Relaxed surfaces of Ga2Mo3O12 (Pbcn)

Miller indices refer to the conventional cell with roughly a = 12.7 Å, b = 9.2 Å, c = 9.3 Å. A slab's termination, or an adsorbate's site, needn't be the most stable one. Unless it was free, the lattice is the bulk crystal's, which may come from another functional.

A (100) slab (8 Ga, 12 Mo and 48 O atoms), relaxed in r2SCAN+U with the first 36 atoms held:
68
Lattice="9.2013 0 0 0 9.2735 0 0 0 27.0809" pbc="T T F"
Mo 4.39 2.318 9.11
Mo 4.811 6.955 9.11
O 7.586 0.756 9.399
O 1.615 5.393 9.399
O 3.395 1.071 9.849
O 5.806 5.708 9.849
O 5.423 3.026 10.353
O 3.778 7.662 10.353
Ga 6.896 4.294 10.634
Ga 2.305 8.931 10.634
O 0.837 0.901 10.893
O 8.364 5.538 10.893
Mo 8.291 1.132 10.964
Mo 0.91 5.769 10.964
O 7.979 2.828 11.343
O 1.223 7.465 11.343
O 7.586 0.075 12.183
O 1.615 4.712 12.183
O 2.985 0.075 12.394
O 6.216 4.712 12.394
O 3.378 2.828 13.234
O 5.823 7.465 13.234
Mo 3.69 1.132 13.613
Mo 5.511 5.769 13.613
O 5.438 0.901 13.684
O 3.763 5.538 13.684
Ga 2.296 4.294 13.943
Ga 6.906 8.931 13.943
O 0.822 3.026 14.223
O 8.379 7.662 14.223
O 7.996 1.071 14.728
O 1.205 5.708 14.728
O 2.985 0.756 15.178
O 6.216 5.393 15.178
Mo 8.991 2.318 15.467
Mo 0.211 6.955 15.467
O 7.579 4.516 6.128
O 1.622 9.152 6.128
O 7.844 1.763 6.806
O 1.358 6.4 6.805
Mo 8.296 3.467 7.235
O 0.897 3.709 7.214
Mo 0.906 8.104 7.235
O 8.304 8.345 7.214
Ga 6.992 0.331 7.694
Ga 2.209 4.967 7.694
O 5.404 1.518 7.908
O 3.797 6.155 7.908
O 3.415 3.547 8.277
O 5.787 8.183 8.277
O 7.644 3.841 8.852
O 1.557 8.477 8.852
O 3.043 3.841 15.725
O 6.157 8.478 15.725
O 8.015 3.546 16.3
O 1.186 8.183 16.3
O 0.803 1.518 16.67
O 8.398 6.154 16.669
Ga 2.391 0.331 16.883
Ga 6.81 4.968 16.883
Mo 3.695 3.468 17.342
Mo 5.505 8.105 17.342
O 5.498 3.71 17.364
O 3.703 8.346 17.363
O 3.244 1.764 17.772
O 5.958 6.401 17.772
O 2.978 4.516 18.449
O 6.222 9.154 18.449

A (100) slab with H2O added as an adsorbate (8 Ga, 2 H, 12 Mo and 49 O atoms), relaxed in r2SCAN+U with the first 20 atoms held:
71
Lattice="9.2013 0 0 0 9.2735 0 0 0 27.0809" pbc="T T F"
O 7.579 4.516 6.13
O 1.622 9.152 6.13
O 7.844 1.763 6.808
O 1.358 6.4 6.807
Mo 8.296 3.467 7.237
O 0.897 3.709 7.216
Mo 0.906 8.104 7.237
O 8.304 8.345 7.216
Ga 6.992 0.331 7.696
Ga 2.209 4.967 7.696
O 5.404 1.518 7.91
O 3.797 6.155 7.91
O 3.415 3.547 8.279
O 5.787 8.183 8.279
O 7.644 3.841 8.854
O 1.557 8.477 8.854
Mo 4.39 2.318 9.113
Mo 4.811 6.955 9.113
O 7.586 0.756 9.401
O 1.615 5.393 9.401
O 3.35 1.124 9.867
O 5.835 5.75 9.867
O 5.421 3.045 10.346
O 3.783 7.683 10.342
Ga 6.924 4.297 10.58
Ga 2.28 8.925 10.591
O 0.81 0.886 10.946
O 8.362 5.579 10.876
Mo 8.272 1.136 10.995
Mo 0.903 5.77 10.984
O 7.979 2.83 11.37
O 1.242 7.448 11.387
O 7.555 0.112 12.233
O 1.52 4.694 12.229
O 3.025 0.052 12.337
O 6.239 4.755 12.334
O 3.232 2.793 13.212
O 5.83 7.502 13.243
O 3.738 5.552 13.502
Mo 5.478 5.798 13.521
Mo 3.638 1.118 13.588
O 5.391 0.944 13.741
Ga 2.285 4.332 13.991
Ga 6.89 8.987 14.022
O 8.396 7.708 14.3
O 0.717 3.234 14.446
O 1.337 5.875 14.749
O 8.002 1.154 14.757
O 2.854 0.668 15.1
O 6.1 5.339 15.108
Mo 0.21 6.968 15.537
Mo 8.939 2.364 15.624
O 3.128 3.908 15.685
O 6.257 8.563 15.791
O 1.089 8.195 16.45
O 7.878 3.485 16.495
O 8.39 6.055 16.655
O 0.824 1.591 16.773
Ga 6.754 5.007 16.835
Ga 2.344 0.316 16.937
O 3.721 8.279 17.22
Mo 3.677 3.5 17.33
Mo 5.51 8.142 17.353
O 5.435 3.841 17.489
O 3.401 1.749 17.651
O 5.994 6.454 17.778
O 2.806 4.424 18.453
O 6.063 9.19 18.559
O 1.763 0.001 18.917
H 1.962 8.359 19.151
H 2.365 0.553 19.433

A (100) slab with H2O added as an adsorbate (8 Ga, 2 H, 12 Mo and 49 O atoms), relaxed in r2SCAN+U with the first 20 atoms held:
71
Lattice="9.2013 0 0 0 9.2735 0 0 0 27.0809" pbc="T T F"
O 7.579 4.516 6.13
O 1.622 9.152 6.13
O 7.844 1.763 6.808
O 1.358 6.4 6.807
Mo 8.296 3.467 7.237
O 0.897 3.709 7.216
Mo 0.906 8.104 7.237
O 8.304 8.345 7.216
Ga 6.992 0.331 7.696
Ga 2.209 4.967 7.696
O 5.404 1.518 7.91
O 3.797 6.155 7.91
O 3.415 3.547 8.279
O 5.787 8.183 8.279
O 7.644 3.841 8.854
O 1.557 8.477 8.854
Mo 4.39 2.318 9.113
Mo 4.811 6.955 9.113
O 7.586 0.756 9.401
O 1.615 5.393 9.401
O 3.357 1.121 9.873
O 5.839 5.752 9.864
O 5.422 3.046 10.342
O 3.784 7.683 10.345
Ga 6.925 4.296 10.579
Ga 2.282 8.927 10.594
O 0.819 0.901 10.927
O 8.364 5.573 10.887
Mo 8.281 1.14 10.99
Mo 0.906 5.772 10.985
O 7.979 2.831 11.371
O 1.239 7.452 11.384
O 7.588 0.106 12.232
O 1.537 4.7 12.225
O 6.22 4.74 12.328
O 2.997 0.061 12.355
O 3.257 2.807 13.214
O 5.853 7.495 13.204
O 3.742 5.572 13.529
Mo 5.485 5.801 13.514
Mo 3.65 1.128 13.587
O 5.404 0.943 13.685
Ga 2.291 4.336 13.991
Ga 6.891 8.987 14.007
O 8.401 7.733 14.325
O 0.739 3.195 14.416
O 7.967 1.17 14.768
O 1.302 5.849 14.751
O 2.915 0.695 15.131
O 6.14 5.357 15.093
Mo 0.22 6.979 15.548
Mo 8.943 2.367 15.609
O 3.12 3.923 15.692
O 6.194 8.547 15.747
O 1.146 8.193 16.423
O 7.924 3.529 16.476
O 8.391 6.107 16.696
O 0.814 1.578 16.758
Ga 6.772 5.026 16.828
Ga 2.355 0.349 16.956
Mo 3.692 3.538 17.334
Mo 5.523 8.157 17.348
O 3.733 8.338 17.307
O 5.464 3.83 17.452
O 3.359 1.807 17.701
O 5.969 6.457 17.764
O 2.871 4.512 18.453
O 6.169 9.2 18.512
O 1.705 9.272 18.91
H 2.003 8.39 19.167
H 2.211 0.624 19.445

A (100) slab (8 Ga, 12 Mo and 48 O atoms), relaxed in r2SCAN+U with the first 20 atoms held:
68
Lattice="9.2013 0 0 0 9.2735 0 0 0 27.0809" pbc="T T F"
O 7.579 4.516 6.13
O 1.622 9.152 6.13
O 7.844 1.763 6.808
O 1.358 6.4 6.807
Mo 8.296 3.467 7.237
O 0.897 3.709 7.216
Mo 0.906 8.104 7.237
O 8.304 8.345 7.216
Ga 6.992 0.331 7.696
Ga 2.209 4.967 7.696
O 5.404 1.518 7.91
O 3.797 6.155 7.91
O 3.415 3.547 8.279
O 5.787 8.183 8.279
O 7.644 3.841 8.854
O 1.557 8.477 8.854
Mo 4.39 2.318 9.113
Mo 4.811 6.955 9.113
O 7.586 0.756 9.401
O 1.615 5.393 9.401
O 3.351 1.118 9.854
O 5.842 5.752 9.861
O 5.42 3.04 10.349
O 3.779 7.677 10.343
Ga 6.921 4.294 10.581
Ga 2.278 8.929 10.578
O 0.823 0.914 10.917
O 8.37 5.566 10.894
Mo 8.284 1.139 10.993
Mo 0.909 5.779 10.989
O 7.975 2.829 11.373
O 1.229 7.465 11.376
O 3.033 0.086 12.305
O 7.622 0.107 12.254
O 1.544 4.738 12.256
O 6.204 4.739 12.323
O 3.262 2.838 13.183
O 5.899 7.491 13.213
Mo 3.678 1.162 13.528
Mo 5.508 5.803 13.531
O 5.428 0.976 13.637
O 3.76 5.596 13.578
Ga 2.295 4.364 14.021
Ga 6.899 9.001 14.032
O 8.425 7.782 14.423
O 0.753 3.199 14.453
O 7.944 1.202 14.806
O 1.309 5.872 14.819
O 2.925 0.686 15.053
O 6.2 5.335 15.086
Mo 8.953 2.373 15.647
Mo 0.236 7.001 15.637
O 3.143 3.899 15.686
O 6.102 8.564 15.727
O 7.961 3.543 16.526
O 1.159 8.215 16.533
Ga 2.408 0.378 16.836
O 0.821 1.542 16.782
O 8.384 6.126 16.753
Ga 6.765 5.026 16.855
Mo 3.695 3.518 17.34
Mo 5.483 8.173 17.355
O 3.691 8.393 17.378
O 5.472 3.808 17.452
O 3.328 1.784 17.685
O 5.914 6.462 17.729
O 2.868 4.503 18.431
O 6.214 9.197 18.477

A (100) slab with NH3 added as an adsorbate (8 Ga, 3 H, 12 Mo, 1 N and 48 O atoms), relaxed in r2SCAN+U with the first 20 atoms held:
72
Lattice="9.2013 0 0 0 9.2735 0 0 0 27.0809" pbc="T T F"
O 7.579 4.516 6.13
O 1.622 9.152 6.13
O 7.844 1.763 6.808
O 1.358 6.4 6.807
Mo 8.296 3.467 7.237
O 0.897 3.709 7.216
Mo 0.906 8.104 7.237
O 8.304 8.345 7.216
Ga 6.992 0.331 7.696
Ga 2.209 4.967 7.696
O 5.404 1.518 7.91
O 3.797 6.155 7.91
O 3.415 3.547 8.279
O 5.787 8.183 8.279
O 7.644 3.841 8.854
O 1.557 8.477 8.854
Mo 4.39 2.318 9.113
Mo 4.811 6.955 9.113
O 7.586 0.756 9.401
O 1.615 5.393 9.401
O 3.362 1.121 9.882
O 5.841 5.754 9.864
O 5.425 3.049 10.337
O 3.788 7.686 10.348
Ga 6.927 4.296 10.579
Ga 2.285 8.926 10.603
O 0.823 0.903 10.921
O 8.366 5.569 10.895
Mo 8.285 1.144 10.986
Mo 0.909 5.766 10.986
O 7.983 2.833 11.37
O 1.244 7.445 11.387
O 7.59 0.108 12.224
O 1.552 4.681 12.21
O 6.212 4.728 12.325
O 2.967 0.059 12.384
O 3.275 2.8 13.238
O 5.862 7.489 13.173
O 3.74 5.578 13.525
Mo 5.484 5.803 13.503
Mo 3.641 1.115 13.617
O 5.394 0.922 13.677
Ga 2.298 4.326 13.983
Ga 6.889 8.983 13.99
O 8.408 7.753 14.309
O 0.758 3.155 14.394
O 1.269 5.82 14.709
O 7.935 1.179 14.766
O 6.148 5.373 15.083
O 2.939 0.697 15.18
Mo 0.229 6.978 15.52
Mo 8.939 2.363 15.591
O 3.108 3.965 15.703
O 6.181 8.515 15.72
O 1.198 8.166 16.38
O 7.948 3.555 16.451
O 8.399 6.139 16.694
O 0.78 1.559 16.758
Ga 6.786 5.039 16.814
Ga 2.365 0.352 17.026
Mo 3.703 3.579 17.337
O 5.484 3.841 17.437
Mo 5.578 8.17 17.356
O 3.801 8.404 17.395
O 3.356 1.858 17.703
O 5.981 6.459 17.766
O 2.904 4.559 18.468
O 6.338 9.2 18.472
N 1.622 9.261 18.915
H 0.631 0.191 18.987
H 1.773 8.29 19.167
H 2.121 0.576 19.574

A (100) slab with NH3 added as an adsorbate (8 Ga, 3 H, 12 Mo, 1 N and 48 O atoms), relaxed in r2SCAN+U with the first 20 atoms held:
72
Lattice="9.2013 0 0 0 9.2735 0 0 0 27.0809" pbc="T T F"
O 7.579 4.516 6.13
O 1.622 9.152 6.13
O 7.844 1.763 6.808
O 1.358 6.4 6.807
Mo 8.296 3.467 7.237
O 0.897 3.709 7.216
Mo 0.906 8.104 7.237
O 8.304 8.345 7.216
Ga 6.992 0.331 7.696
Ga 2.209 4.967 7.696
O 5.404 1.518 7.91
O 3.797 6.155 7.91
O 3.415 3.547 8.279
O 5.787 8.183 8.279
O 7.644 3.841 8.854
O 1.557 8.477 8.854
Mo 4.39 2.318 9.113
Mo 4.811 6.955 9.113
O 7.586 0.756 9.401
O 1.615 5.393 9.401
O 3.376 1.115 9.894
O 5.858 5.761 9.851
O 5.43 3.048 10.326
O 3.791 7.685 10.357
Ga 6.931 4.294 10.574
Ga 2.288 8.93 10.607
O 0.837 0.927 10.884
O 8.386 5.538 10.94
Mo 8.299 1.148 10.98
Mo 0.929 5.759 10.995
O 7.979 2.831 11.374
O 1.244 7.445 11.384
O 7.652 0.101 12.233
O 1.631 4.688 12.202
O 6.144 4.698 12.289
O 2.905 0.09 12.414
O 5.946 7.455 13.135
O 3.328 2.824 13.306
Mo 5.52 5.79 13.505
O 5.402 0.887 13.572
Mo 3.658 1.118 13.629
O 3.772 5.603 13.655
Ga 2.3 4.331 14.003
Ga 6.901 8.993 13.979
O 0.775 3.085 14.353
O 8.477 7.9 14.406
O 1.16 5.772 14.655
O 7.812 1.272 14.786
O 6.317 5.339 15.018
O 3.061 0.697 15.235
Mo 0.272 6.997 15.546
Mo 8.946 2.356 15.58
O 6.092 8.47 15.649
O 2.995 4.016 15.777
O 1.395 8.062 16.38
O 8.096 3.606 16.519
O 0.767 1.432 16.669
O 8.408 6.227 16.738
Ga 6.838 5.016 16.786
Ga 2.417 0.354 17.059
O 5.518 3.762 17.281
Mo 5.65 8.144 17.338
Mo 3.718 3.614 17.354
O 3.915 8.527 17.557
O 5.931 6.394 17.696
O 3.257 1.934 17.777
O 6.618 9.091 18.366
O 3.093 4.661 18.531
H 0.533 9.272 18.83
N 1.545 9.212 18.881
H 1.803 8.274 19.172
H 1.875 0.597 19.578
